Relaxed crystal structures

Zr4CoAg (P4/mmm), relaxed in r2SCAN:
{"group": "P4/mmm", "cell": {"a": 3.226, "c": 11.518}, "sites": [["Zr", "2g", 0, 0, 0.3267], ["Zr", "2h", 0.5, 0.5, 0.1408], ["Co", "1a", 0, 0, 0], ["Ag", "1d", 0.5, 0.5, 0.5]]}

Zr4RhAg (P4/mmm), relaxed in r2SCAN:
{"group": "P4/mmm", "cell": {"a": 3.289, "c": 11.283}, "sites": [["Zr", "2g", 0, 0, 0.3287], ["Zr", "2h", 0.5, 0.5, 0.1452], ["Rh", "1a", 0, 0, 0], ["Ag", "1d", 0.5, 0.5, 0.5]]}

Zr4RuPd (P4/mmm), relaxed in r2SCAN:
{"group": "P4/mmm", "cell": {"a": 3.296, "c": 10.787}, "sites": [["Zr", "2g", 0, 0, 0.3409], ["Zr", "2h", 0.5, 0.5, 0.1496], ["Ru", "1a", 0, 0, 0], ["Pd", "1d", 0.5, 0.5, 0.5]]}

Zr4RuPd (P4/mcc), relaxed in r2SCAN:
{"group": "P4/mcc", "cell": {"a": 6.518, "c": 5.714}, "sites": [["Zr", "8m", 0.1593, 0.6752, 0], ["Ru", "2a", 0, 0, 0.25], ["Pd", "2c", 0.5, 0.5, 0.25]]}

Zr4ZnSi (P4/mcc), relaxed in r2SCAN:
{"group": "P4/mcc", "cell": {"a": 6.696, "c": 5.284}, "sites": [["Zr", "8m", 0.1583, 0.3504, 0], ["Zn", "2a", 0, 0, 0.25], ["Si", "2c", 0.5, 0.5, 0.25]]}

Zr4CuAl (I422), relaxed in r2SCAN:
{"group": "I422", "cell": {"a": 7.006, "c": 4.872}, "sites": [["Zr", "8j", 0.347, 0.847, 0.25], ["Cu", "2a", 0, 0, 0], ["Al", "2b", 0, 0, 0.5]]}
